Relaxed structures from a DFT study of N on O's site in amorphous In-Ga oxide (In:Ga = 3:1)

They can include metastable forms and reference structures, such as a clean host or a free molecule. Learned potentials proposed many of the starting structures, and made any amorphous part.

A periodic cell (Ga18In54NO107, charge +1), relaxed in r2SCAN:
180
Lattice="13.2832 0 0 0 13.2832 0 0 0 13.2832" pbc="T T T"
O 2.895 10.996 0.013
In 10.848 2.022 0.093
In 0.65 2.25 0.08
O 12.999 11.138 0.149
O 12.457 0.471 0.222
O 6.952 4.728 0.154
O 7.803 12.362 0.197
O 12.885 5.234 0.271
O 10.277 11.495 0.327
O 1.743 0.339 0.351
O 4.028 4.961 0.358
O 5.605 7.647 0.438
In 12.179 7.28 0.775
O 5.051 12.739 0.818
In 3.582 1.029 1.205
Ga 9.296 12.836 1.203
In 9.467 5.462 1.254
Ga 11.284 10.147 1.344
Ga 8.316 8.822 1.5
O 7.304 1.469 1.613
O 12.33 2.851 1.551
O 2.974 8.751 1.557
O 2.081 2.697 1.707
O 10.152 1.048 1.807
In 6.73 3.42 1.794
O 6.835 9.81 1.793
In 13.263 12.66 1.825
O 8.346 7.061 1.935
In 2.928 10.905 2.029
In 5.125 8.563 2.238
In 6.433 11.78 2.184
In 3.211 4.517 2.348
O 1.391 5.705 2.295
O 12.325 8.782 2.294
O 11.199 6.124 2.392
O 9.762 9.53 2.425
In 12.861 4.72 2.457
O 11.732 11.454 2.694
O 4.968 3.42 2.829
O 8.321 4.445 2.763
O 1.19 11.325 2.843
O 4.692 10.659 2.925
O 8.61 12.309 2.883
O 3.961 6.405 3.038
In 2.148 7.506 3.051
O 3.223 0.52 3.174
In 11.513 1.921 3.317
O 13.172 0.648 3.553
In 7.961 0.935 3.7
In 1.633 1.859 3.746
In 10.807 7.911 3.694
In 7.627 6.203 3.768
O 6.155 13.083 3.767
O 6.27 7.856 3.892
In 13.232 10.081 3.949
In 10.07 11.227 3.984
O 12.511 3.588 4.203
O 2.392 3.744 4.274
O 0.746 8.16 4.349
O 3.721 8.624 4.309
Ga 4.491 0.073 4.439
O 9.824 1.849 4.484
Ga 4.658 6.982 4.701
O 8.906 7.738 4.741
O 7.182 2.553 4.791
In 5.265 3.469 4.933
O 5.812 5.535 4.939
O 11.391 9.64 4.861
Ga 4.538 10.199 4.855
O 6.365 10.346 5.042
Ga 7.455 8.841 5.224
O 11.502 6.752 5.305
O 3.789 11.862 5.254
In 9.01 3.491 5.444
N 3.202 3.585 5.483
O 8.847 10.358 5.503
O 8.349 5.381 5.581
O 4.75 1.394 5.72
O 0.501 11.217 5.667
O 11.04 12.347 5.684
O 1.597 1.226 5.754
O 8.213 0.172 5.881
In 13.158 13.241 5.861
In 0.074 7.194 6.08
O 3.605 6.746 6.318
In 7.378 11.629 6.341
O 11.985 1.681 6.375
In 12.466 3.738 6.355
O 0.682 5.25 6.486
In 10.122 0.764 6.629
In 9.818 6.623 6.566
Ga 3.122 1.855 6.665
O 6.638 7.926 6.673
In 10.603 10.267 6.716
O 4.316 9.712 6.768
In 6.742 1.526 6.865
O 10.527 4.485 6.876
In 6.617 5.794 6.917
O 6.103 3.679 7.01
In 2.691 4.946 6.986
Ga 3.141 8.33 7.148
O 1.343 8.645 7.061
O 8.812 2.376 7.349
Ga 0.723 10.416 7.288
In 3.98 11.837 7.333
O 5.939 12.761 7.322
O 10.23 8.397 7.649
O 3.264 0.434 7.936
O 0.016 12.762 7.993
O 3.345 3.134 8.118
O 12.631 6.924 8.143
O 7.521 10.439 8.084
O 8.38 6.015 8.202
O 12.369 10.068 8.163
O 9.982 11.619 8.22
In 5.893 9.154 8.305
O 2.135 11.066 8.269
O 13.05 3.738 8.524
In 9.189 4.085 8.589
Ga 11.697 8.368 8.747
O 5.484 5.782 8.75
O 6.32 1.644 8.935
O 3.731 8.252 8.946
Ga 0.163 5.516 8.961
In 5.487 3.529 9.055
O 2.087 5.405 9.076
In 11.721 12.176 9.138
In 1.706 13.179 9.138
O 10.81 0.895 9.197
O 4.862 11.037 9.185
Ga 8.63 11.043 9.378
In 5.939 12.947 9.481
In 12.182 2.369 9.858
In 2.153 3.313 9.861
O 7.376 4.255 9.878
Ga 7.196 6.306 9.856
O 6.86 8.187 9.874
In 3.056 10.121 9.925
O 7.975 12.68 9.959
O 0.94 1.629 10.058
In 3.926 6.393 10.061
O 10.294 3.594 10.299
In 9.08 1.053 10.471
O 11.472 8.363 10.525
O 4.108 3.943 10.656
O 13.049 5.502 10.763
O 2.666 12.254 10.756
O 9.296 10.341 10.925
O 12.421 11.74 11.019
O 8.574 6.291 11.149
O 1.394 9.842 11.229
O 5.34 0.042 11.403
O 5.681 6.395 11.36
O 4.175 9.421 11.611
In 9.715 8.034 11.676
O 7.856 2.047 11.816
In 8.195 4.146 11.781
O 2.814 6.812 11.751
In 6.151 8.572 11.837
In 12.739 9.468 11.786
O 6.487 10.638 11.842
In 11.431 4.786 11.909
O 12.328 2.786 11.963
O 10.242 0.435 12.086
O 1.932 3.575 12.137
In 4.647 11.573 12.231
In 1.178 5.763 12.325
In 1.321 11.954 12.269
Ga 3.815 3.569 12.449
Ga 8.235 10.86 12.373
Ga 11.54 12.411 12.527
In 2.538 8.702 12.745
In 6.507 0.854 12.947
O 10.541 6.453 12.908
O 0.562 7.853 12.924
O 8.293 8.986 12.929
Ga 5.529 5.919 13.142
O 11.194 9.01 13.12
O 9.822 3.87 13.171
O 4.765 2.235 13.272

A periodic cell (Ga18In54NO107, charge +1), relaxed in HSE06:
180
Lattice="13.2832 0 0 0 13.2832 0 0 0 13.2832" pbc="T T T"
O 2.926 11.01 0.029
In 10.878 2.047 0.133
In 0.67 2.255 0.098
O 6.938 4.71 0.13
O 13.037 11.167 0.145
O 12.48 0.483 0.247
O 7.819 12.352 0.192
O 1.764 0.358 0.32
O 12.889 5.261 0.274
O 4.034 4.948 0.365
O 5.602 7.64 0.44
O 10.317 11.496 0.368
In 12.183 7.291 0.766
O 5.086 12.746 0.804
In 3.587 0.999 1.182
Ga 9.319 12.858 1.178
In 9.475 5.476 1.259
Ga 11.269 10.132 1.366
O 2.966 8.722 1.541
Ga 8.319 8.816 1.509
O 7.309 1.493 1.602
O 12.358 2.87 1.566
O 2.106 2.676 1.712
O 10.173 1.063 1.828
In 6.733 3.435 1.788
O 6.842 9.804 1.812
In 13.244 12.648 1.842
O 8.34 7.057 1.936
In 2.909 10.845 2.034
In 5.133 8.558 2.237
In 6.44 11.77 2.166
O 1.384 5.681 2.337
O 12.315 8.77 2.301
In 3.207 4.501 2.356
O 11.197 6.141 2.384
O 9.759 9.522 2.44
In 12.845 4.738 2.469
O 8.306 4.469 2.747
O 11.745 11.432 2.715
O 4.993 3.466 2.839
O 1.188 11.315 2.839
O 4.685 10.643 2.906
O 8.632 12.329 2.868
In 2.143 7.491 3.049
O 3.934 6.389 3.056
O 3.258 0.499 3.152
In 11.521 1.941 3.325
O 13.177 0.67 3.539
In 7.945 0.94 3.673
In 1.679 1.802 3.729
In 10.812 7.918 3.705
O 6.162 13.07 3.734
In 7.622 6.21 3.765
O 6.262 7.845 3.89
In 13.227 10.084 3.961
In 10.064 11.23 3.983
O 12.403 3.645 4.209
O 2.413 3.682 4.269
O 0.752 8.167 4.341
O 3.73 8.62 4.3
Ga 4.512 0.057 4.431
O 9.806 1.873 4.473
Ga 4.645 6.971 4.701
O 8.904 7.742 4.737
O 7.174 2.548 4.781
In 5.265 3.479 4.938
O 11.386 9.651 4.864
Ga 4.551 10.187 4.852
O 5.808 5.542 4.957
O 6.374 10.337 5.048
Ga 7.455 8.833 5.229
O 11.502 6.782 5.32
O 3.82 11.85 5.256
In 8.971 3.502 5.447
N 3.2 3.569 5.471
O 8.853 10.368 5.51
O 8.343 5.395 5.569
O 1.611 1.2 5.736
O 4.758 1.385 5.704
O 0.483 11.23 5.673
O 11.03 12.358 5.662
O 8.181 0.169 5.856
In 13.163 13.25 5.886
In 0.081 7.194 6.075
In 12.423 3.757 6.347
O 3.588 6.735 6.321
In 7.378 11.623 6.342
O 11.978 1.683 6.357
In 10.099 0.794 6.484
O 0.67 5.245 6.452
In 9.811 6.623 6.561
Ga 3.132 1.85 6.651
O 6.645 7.928 6.681
In 10.604 10.261 6.72
O 4.323 9.701 6.771
In 6.733 1.521 6.857
O 10.492 4.496 6.866
In 6.619 5.799 6.919
O 6.124 3.684 7.003
In 2.665 4.929 6.957
O 1.352 8.648 7.027
Ga 3.143 8.324 7.151
O 8.823 2.368 7.332
Ga 0.728 10.407 7.28
In 3.981 11.833 7.331
O 5.942 12.747 7.32
O 10.248 8.383 7.64
O 3.253 0.424 7.917
O 0.012 12.783 8.012
O 3.351 3.141 8.095
O 12.377 10.061 8.142
O 7.521 10.45 8.089
O 8.373 6.001 8.198
O 12.673 6.942 8.153
O 10.011 11.595 8.239
In 5.896 9.168 8.297
O 2.136 11.063 8.258
O 12.964 3.766 8.494
In 9.194 4.075 8.591
Ga 11.708 8.369 8.744
O 5.482 5.771 8.755
O 6.26 1.642 8.897
O 3.707 8.254 8.95
In 5.499 3.539 9.044
Ga 0.153 5.506 8.964
O 2.077 5.375 9.064
In 1.706 13.201 9.13
O 4.856 11.041 9.181
In 11.723 12.203 9.15
O 10.855 0.896 9.37
Ga 8.639 11.053 9.377
In 5.946 12.953 9.471
In 12.198 2.413 9.884
In 2.205 3.316 9.859
O 7.386 4.253 9.88
Ga 7.199 6.305 9.85
O 6.812 8.177 9.866
In 3.047 10.139 9.923
O 7.983 12.695 9.937
O 0.96 1.681 10.007
In 3.923 6.405 10.047
O 10.305 3.657 10.308
O 11.464 8.392 10.522
In 9.112 0.998 10.563
O 4.123 3.913 10.659
O 2.63 12.264 10.741
O 13.042 5.484 10.763
O 9.254 10.34 10.931
O 12.369 11.721 11.032
O 8.558 6.312 11.153
O 1.395 9.85 11.241
O 5.371 0.004 11.4
O 5.657 6.397 11.361
O 4.151 9.421 11.604
O 2.798 6.797 11.731
In 9.722 8.035 11.684
O 7.85 2.046 11.806
In 8.205 4.144 11.777
In 6.113 8.55 11.825
In 12.736 9.494 11.779
In 11.43 4.794 11.921
O 6.466 10.592 11.896
O 12.333 2.794 11.987
O 1.937 3.58 12.145
O 10.204 0.422 12.227
In 4.665 11.563 12.248
In 1.163 5.759 12.305
In 1.353 11.955 12.292
Ga 8.214 10.834 12.388
Ga 3.814 3.563 12.456
Ga 11.563 12.414 12.562
In 2.526 8.684 12.725
In 6.507 0.857 12.946
O 10.542 6.46 12.908
O 0.559 7.854 12.91
O 8.321 8.983 12.947
Ga 5.525 5.912 13.14
O 11.217 9.019 13.123
O 9.824 3.881 13.18
O 4.752 2.212 13.259

A periodic cell (Ga18In54NO107, net moment 1 μB), relaxed in r2SCAN:
180
Lattice="13.2832 0 0 0 13.2832 0 0 0 13.2832" pbc="T T T"
O 13.159 0.415 0.044
O 7.97 12.49 0.013
In 10.924 2.069 0.143
In 0.745 2.597 0.103
O 6.992 4.773 0.053
O 5.108 2.322 0.251
O 4.029 4.804 0.257
O 12.991 5.244 0.305
O 12.905 11.099 0.31
O 10.292 11.492 0.272
O 5.717 7.546 0.396
In 12.201 7.276 0.819
O 5.171 12.708 0.96
Ga 9.332 12.811 1.219
In 9.466 5.445 1.3
Ga 11.371 10.197 1.322
In 3.705 1.162 1.428
O 2.142 12.976 1.41
O 3.039 8.791 1.487
Ga 8.351 8.895 1.492
O 12.334 2.849 1.598
In 6.646 3.405 1.62
O 10.55 0.788 1.729
O 7.488 1.508 1.667
O 6.804 9.835 1.715
O 1.952 2.969 1.938
In 2.899 11.021 1.872
In 0.13 12.565 2.038
O 8.604 7.185 2.09
In 5.118 8.529 2.133
In 3.279 4.668 2.267
O 11.237 6.021 2.424
O 12.215 8.736 2.351
O 9.74 9.677 2.421
In 12.944 4.715 2.477
In 6.382 11.719 2.453
O 1.452 5.747 2.563
O 8.15 4.524 2.681
O 4.993 3.576 2.822
O 11.746 11.473 2.779
O 4.011 6.566 2.95
O 4.59 10.615 2.929
O 1.198 10.946 2.909
O 8.547 12.357 2.881
In 2.136 7.674 3.04
O 3.345 1.078 3.447
In 11.612 1.863 3.401
In 10.663 7.889 3.649
O 0.009 0.649 3.702
In 7.933 1.022 3.72
In 7.569 6.224 3.77
O 6.229 7.915 3.861
O 6.118 13.152 3.945
In 1.612 2.266 4.013
In 13.133 9.999 4.049
In 10.039 11.254 3.987
O 9.745 2.102 4.169
O 12.9 3.462 4.247
O 0.671 8.089 4.372
O 3.58 8.637 4.466
Ga 4.448 0.219 4.592
Ga 4.623 7.049 4.692
O 8.817 7.766 4.816
Ga 4.424 10.259 4.829
O 7.09 2.556 4.908
In 5.167 3.53 4.916
O 5.748 5.59 4.943
O 11.275 9.594 4.896
N 2.97 3.821 4.975
O 6.284 10.416 4.96
Ga 7.372 8.896 5.225
O 11.403 6.734 5.274
O 3.72 11.961 5.28
In 9.003 3.464 5.501
O 8.751 10.41 5.493
O 8.301 5.36 5.572
O 0.432 11.226 5.72
O 10.978 12.339 5.704
O 8.244 0.236 5.918
O 4.579 1.584 5.881
In 13.08 13.248 5.867
O 1.491 1.416 5.996
In 13.258 7.163 6.073
O 11.784 1.676 6.231
O 3.569 6.708 6.325
In 7.282 11.715 6.284
In 12.438 3.668 6.425
O 0.597 5.233 6.557
In 9.756 6.646 6.567
O 6.531 7.967 6.655
O 4.272 9.773 6.744
In 10.505 10.273 6.721
In 2.621 4.895 6.839
In 10.079 0.619 6.941
In 6.709 1.602 6.898
O 10.506 4.479 6.874
In 6.567 5.823 6.915
Ga 3.045 1.684 6.952
O 5.969 3.749 7.021
Ga 3.11 8.348 7.08
O 1.299 8.619 7.053
Ga 0.677 10.368 7.304
O 5.851 12.834 7.285
O 8.781 2.391 7.404
In 3.917 11.817 7.37
O 10.17 8.417 7.688
O 3.156 3.2 8.005
O 7.43 10.501 8.038
O 13.112 12.857 8.018
O 12.545 6.93 8.117
O 3.251 0.363 8.191
O 8.343 6.019 8.186
O 12.298 10.086 8.161
O 9.9 11.725 8.171
In 5.834 9.181 8.327
O 2.052 11.096 8.272
O 12.954 3.75 8.572
In 9.197 4.102 8.614
O 5.433 5.794 8.754
Ga 11.654 8.379 8.78
O 6.189 1.689 8.925
Ga 0.138 5.543 8.936
O 3.757 8.347 8.876
In 5.476 3.602 9.104
O 2.07 5.442 9.063
O 10.757 0.875 9.191
O 4.808 11.101 9.218
In 11.649 12.043 9.222
In 1.504 13.145 9.183
Ga 8.526 11.106 9.342
In 5.819 13.029 9.516
O 6.889 8.204 9.84
In 12.139 2.352 9.929
In 2.104 3.37 9.894
O 7.384 4.274 9.887
Ga 7.213 6.322 9.868
O 7.901 12.765 9.881
O 0.883 1.675 10.049
In 3.889 6.548 9.993
In 3.004 10.228 10.003
O 10.283 3.623 10.342
In 9.144 0.939 10.614
O 11.528 8.421 10.556
O 4.093 3.562 10.679
O 12.974 5.645 10.734
O 9.365 10.454 10.817
O 2.396 12.25 10.778
O 1.419 9.37 10.969
O 12.404 11.621 11.041
O 8.634 6.315 11.122
O 5.685 6.385 11.269
O 5.306 13.28 11.499
O 4.304 9.418 11.582
In 9.826 8.014 11.704
In 8.266 4.126 11.765
O 2.939 6.843 11.783
In 6.261 8.55 11.836
In 12.854 9.583 11.832
O 6.658 10.618 11.818
O 7.942 2.014 11.868
In 11.463 4.825 11.935
O 12.342 2.864 12.009
O 1.844 3.902 12.021
O 10.607 0.5 12.057
In 1.176 5.923 12.221
Ga 8.421 10.896 12.359
In 4.851 11.464 12.369
Ga 3.721 3.224 12.474
Ga 11.79 12.4 12.625
In 1.763 12.84 12.6
In 2.584 8.758 12.677
O 2.631 1.598 12.846
O 8.4 9.005 12.917
In 6.565 0.81 13.015
Ga 5.47 5.838 13.013
O 10.56 6.429 12.966
O 0.632 7.881 13.06
O 11.261 8.984 13.121
O 2.907 11.002 13.088
O 9.848 3.862 13.211

A periodic cell (Ga18In54NO107, net moment 1 μB), relaxed in HSE06:
180
Lattice="13.2832 0 0 0 13.2832 0 0 0 13.2832" pbc="T T T"
O 6.928 4.721 0.01
O 8.003 12.483 0.002
O 13.173 0.395 0.068
In 10.884 2.069 0.136
In 0.715 2.604 0.109
O 4.004 4.784 0.244
O 5.107 2.282 0.253
O 13.025 5.215 0.289
O 12.93 11.089 0.309
O 10.325 11.478 0.295
O 5.701 7.526 0.38
In 12.246 7.254 0.838
O 5.221 12.672 0.955
Ga 9.351 12.775 1.227
In 9.549 5.431 1.347
Ga 11.396 10.182 1.334
In 3.796 1.022 1.392
O 2.163 12.926 1.43
O 3.046 8.775 1.474
Ga 8.385 8.886 1.509
O 12.269 2.852 1.578
In 6.621 3.422 1.621
O 10.504 0.808 1.729
O 7.463 1.539 1.672
O 6.827 9.802 1.752
In 2.885 10.961 1.865
O 1.74 3.148 2.007
O 8.679 7.182 2.115
In 5.131 8.503 2.124
In 0.143 12.551 2.06
In 3.253 4.707 2.247
O 11.314 5.992 2.428
O 12.219 8.72 2.365
O 9.759 9.685 2.438
In 13.041 4.663 2.454
O 1.46 5.831 2.543
In 6.392 11.678 2.483
O 8.137 4.556 2.646
O 4.983 3.667 2.821
O 11.758 11.469 2.786
O 4.586 10.589 2.915
O 1.197 10.919 2.912
O 8.549 12.355 2.889
O 4.013 6.594 2.96
In 2.149 7.71 3.069
O 3.368 1.139 3.387
In 11.591 1.875 3.371
O 13.264 0.657 3.688
In 7.924 1.028 3.704
In 10.678 7.893 3.656
In 7.58 6.231 3.769
O 6.238 7.906 3.858
O 6.098 13.168 3.894
In 1.601 2.273 4.003
In 10.048 11.255 3.996
In 13.13 10.008 4.071
O 9.741 2.095 4.195
O 12.872 3.451 4.249
O 0.685 8.119 4.398
O 3.591 8.647 4.5
Ga 4.435 0.244 4.559
Ga 4.63 7.053 4.701
O 8.819 7.769 4.821
Ga 4.438 10.274 4.825
O 7.076 2.552 4.897
In 5.159 3.545 4.911
O 11.272 9.612 4.901
O 6.299 10.428 4.949
N 2.969 3.812 4.994
O 5.749 5.598 4.961
Ga 7.374 8.896 5.228
O 11.404 6.771 5.292
O 3.74 11.979 5.265
In 8.975 3.461 5.507
O 8.753 10.416 5.506
O 8.298 5.361 5.56
O 0.416 11.249 5.726
O 10.963 12.354 5.706
O 8.224 0.24 5.931
O 1.509 1.386 5.948
O 4.574 1.586 5.86
In 13.068 13.264 5.871
In 13.264 7.177 6.081
O 11.794 1.678 6.285
O 3.552 6.715 6.325
In 7.285 11.713 6.297
In 12.408 3.69 6.407
O 0.586 5.241 6.524
In 9.747 6.647 6.556
O 6.523 7.971 6.655
O 4.284 9.8 6.746
In 10.502 10.269 6.727
In 2.598 4.905 6.829
In 10.07 0.635 6.919
In 6.693 1.603 6.888
Ga 3.039 1.692 6.928
O 10.482 4.489 6.858
In 6.565 5.821 6.919
O 5.975 3.747 7.022
O 1.305 8.65 7.042
Ga 3.112 8.373 7.054
Ga 0.676 10.393 7.31
O 5.852 12.829 7.284
O 8.776 2.401 7.401
In 3.919 11.834 7.364
O 10.185 8.407 7.678
O 3.126 3.207 7.975
O 7.42 10.507 8.049
O 13.129 12.838 8.025
O 12.586 6.955 8.131
O 3.23 0.369 8.163
O 8.335 6.012 8.182
O 12.296 10.087 8.157
O 9.916 11.713 8.181
In 5.828 9.19 8.319
O 2.062 11.108 8.274
O 12.896 3.78 8.541
In 9.2 4.106 8.613
O 5.421 5.775 8.752
Ga 11.655 8.382 8.783
O 6.156 1.687 8.901
Ga 0.129 5.539 8.943
O 3.758 8.364 8.854
In 5.494 3.604 9.113
O 2.061 5.427 9.062
O 10.764 0.879 9.211
O 4.793 11.129 9.226
In 11.66 12.051 9.218
In 1.508 13.17 9.181
Ga 8.53 11.118 9.338
In 5.824 13.039 9.514
O 6.848 8.194 9.834
In 12.135 2.38 9.908
In 2.135 3.369 9.885
O 7.394 4.279 9.895
Ga 7.217 6.323 9.871
O 7.901 12.777 9.863
O 0.877 1.714 9.99
In 3.886 6.578 9.96
In 2.993 10.255 10.005
O 10.299 3.664 10.329
In 9.167 0.896 10.634
O 11.504 8.432 10.558
O 4.104 3.477 10.683
O 12.976 5.63 10.738
O 9.334 10.473 10.823
O 2.355 12.28 10.794
O 1.419 9.406 10.991
O 12.366 11.602 11.045
O 8.62 6.328 11.141
O 5.662 6.383 11.254
O 5.351 13.257 11.509
O 4.284 9.414 11.563
O 2.925 6.836 11.742
In 9.847 7.983 11.746
In 8.264 4.13 11.773
In 6.224 8.525 11.822
In 12.847 9.575 11.831
O 7.979 2.006 11.859
In 11.479 4.809 11.944
O 6.64 10.566 11.888
O 12.324 2.841 12.003
O 1.843 3.87 12.006
O 10.61 0.483 12.083
In 1.186 5.897 12.203
Ga 8.409 10.87 12.367
In 4.86 11.456 12.367
Ga 3.712 3.187 12.485
Ga 11.799 12.386 12.639
In 1.747 12.815 12.632
In 2.58 8.739 12.659
O 2.609 1.602 12.945
O 8.44 9 12.94
In 6.611 0.813 13.012
Ga 5.444 5.818 12.988
O 10.598 6.409 12.983
O 0.643 7.854 13.039
O 11.296 8.96 13.14
O 2.936 11.004 13.087
O 9.837 3.872 13.21

A periodic cell (Ga18In54NO107, charge -1), relaxed in r2SCAN:
180
Lattice="13.2832 0 0 0 13.2832 0 0 0 13.2832" pbc="T T T"
O 6.933 4.764 0.032
O 7.979 12.465 0.018
O 13.162 0.404 0.067
In 0.707 2.634 0.117
In 10.869 2.049 0.154
O 5.138 2.291 0.209
O 3.98 4.773 0.328
O 13.006 5.187 0.273
O 12.914 11.081 0.324
O 10.299 11.457 0.289
O 5.704 7.528 0.382
In 12.265 7.233 0.855
O 5.206 12.667 0.958
Ga 9.334 12.779 1.229
Ga 11.397 10.17 1.335
In 3.816 1.08 1.404
In 9.544 5.41 1.352
O 2.166 12.962 1.415
O 3.041 8.818 1.473
Ga 8.378 8.869 1.489
O 12.208 2.87 1.607
In 6.659 3.4 1.595
O 10.544 0.75 1.745
O 7.521 1.503 1.65
O 6.824 9.803 1.706
In 2.908 11.009 1.856
O 1.659 3.158 2.009
O 8.613 7.154 2.074
In 5.124 8.504 2.12
In 0.147 12.572 2.059
O 1.411 5.919 2.422
O 11.303 6.004 2.446
O 12.251 8.725 2.37
O 9.759 9.648 2.432
In 3.22 4.676 2.481
In 13.061 4.654 2.467
In 6.401 11.674 2.478
O 8.178 4.503 2.682
O 5.014 3.527 2.77
O 11.764 11.457 2.791
O 4.026 6.638 2.934
O 4.596 10.587 2.925
O 1.219 10.944 2.923
O 8.541 12.331 2.891
In 2.134 7.74 3.052
O 3.345 1.091 3.396
In 11.604 1.875 3.407
O 0.002 0.657 3.712
In 7.922 1.019 3.711
In 10.7 7.869 3.663
In 7.566 6.213 3.755
O 6.239 7.923 3.869
O 6.096 13.163 3.9
In 10.047 11.241 3.99
In 1.642 2.307 4.054
In 13.138 10.014 4.067
O 9.74 2.071 4.204
O 12.863 3.473 4.29
O 0.685 8.12 4.425
O 3.563 8.652 4.521
Ga 4.429 0.222 4.563
N 2.974 3.945 4.675
Ga 4.627 7.053 4.688
O 8.83 7.757 4.802
Ga 4.434 10.264 4.832
O 7.07 2.551 4.901
In 5.102 3.501 4.872
O 5.747 5.578 4.911
O 11.281 9.588 4.91
O 6.299 10.428 4.938
Ga 7.384 8.891 5.217
O 11.409 6.734 5.31
O 3.721 11.963 5.27
In 8.974 3.458 5.498
O 8.755 10.398 5.501
O 8.294 5.361 5.565
O 0.432 11.235 5.736
O 10.975 12.336 5.693
O 8.229 0.226 5.907
O 4.588 1.547 5.877
In 13.078 13.258 5.875
O 1.501 1.383 6.002
In 13.26 7.188 6.109
O 11.785 1.672 6.28
O 3.615 6.716 6.342
In 7.287 11.704 6.295
In 12.413 3.687 6.434
In 2.619 4.856 6.534
O 0.596 5.256 6.613
In 9.739 6.647 6.572
O 6.552 7.973 6.657
In 10.509 10.276 6.73
O 4.302 9.794 6.758
In 10.067 0.613 6.93
In 6.683 1.603 6.882
Ga 3.055 1.703 6.94
O 10.48 4.476 6.877
In 6.547 5.817 6.892
O 5.944 3.752 7.006
Ga 3.128 8.36 7.068
O 1.316 8.638 7.088
Ga 0.677 10.385 7.324
O 5.858 12.822 7.291
O 8.763 2.378 7.406
In 3.922 11.837 7.368
O 10.16 8.421 7.695
O 3.105 3.277 7.908
O 13.11 12.826 8.029
O 12.547 6.948 8.14
O 7.436 10.502 8.055
O 3.264 0.393 8.199
O 8.332 6.009 8.181
O 12.292 10.085 8.173
O 9.901 11.749 8.157
In 5.841 9.179 8.338
O 2.065 11.118 8.274
O 12.931 3.769 8.569
In 9.185 4.092 8.617
O 5.458 5.816 8.758
Ga 11.637 8.383 8.794
O 6.136 1.704 8.902
Ga 0.163 5.554 8.937
O 3.768 8.36 8.876
In 5.464 3.627 9.093
O 10.779 0.867 9.202
O 2.059 5.471 9.169
O 4.805 11.12 9.232
In 11.639 12.039 9.248
In 1.506 13.166 9.172
Ga 8.521 11.158 9.343
In 5.802 13.053 9.514
O 6.901 8.197 9.846
O 7.894 12.826 9.841
In 12.152 2.359 9.917
In 2.117 3.403 9.851
O 7.379 4.264 9.887
Ga 7.199 6.313 9.86
O 0.899 1.701 10.021
In 3.864 6.546 9.976
In 3.007 10.246 10.008
O 10.273 3.589 10.336
In 9.17 0.962 10.606
O 11.504 8.441 10.569
O 4.091 3.538 10.679
O 12.946 5.649 10.733
O 9.404 10.559 10.807
O 2.384 12.279 10.781
O 1.425 9.376 10.965
O 8.63 6.3 11.123
O 12.415 11.615 11.06
O 5.663 6.37 11.269
O 5.319 13.263 11.508
O 4.314 9.412 11.577
In 9.854 7.952 11.748
In 8.238 4.143 11.779
O 2.965 6.831 11.809
In 6.264 8.521 11.836
In 12.859 9.568 11.847
O 6.684 10.591 11.81
O 7.962 2.016 11.866
In 11.469 4.793 11.942
O 12.316 2.821 12.012
O 1.831 3.879 11.991
O 10.587 0.466 12.082
In 1.189 5.901 12.2
Ga 8.448 10.884 12.357
In 4.878 11.438 12.361
Ga 3.7 3.238 12.499
Ga 11.795 12.386 12.646
In 1.77 12.86 12.611
In 2.59 8.746 12.669
O 2.623 1.634 12.949
O 8.431 8.993 12.908
In 6.605 0.8 12.997
Ga 5.387 5.816 13.016
O 10.592 6.396 12.997
O 0.631 7.87 13.025
O 2.922 11.013 13.067
O 9.821 3.855 13.207
O 11.284 8.943 13.151
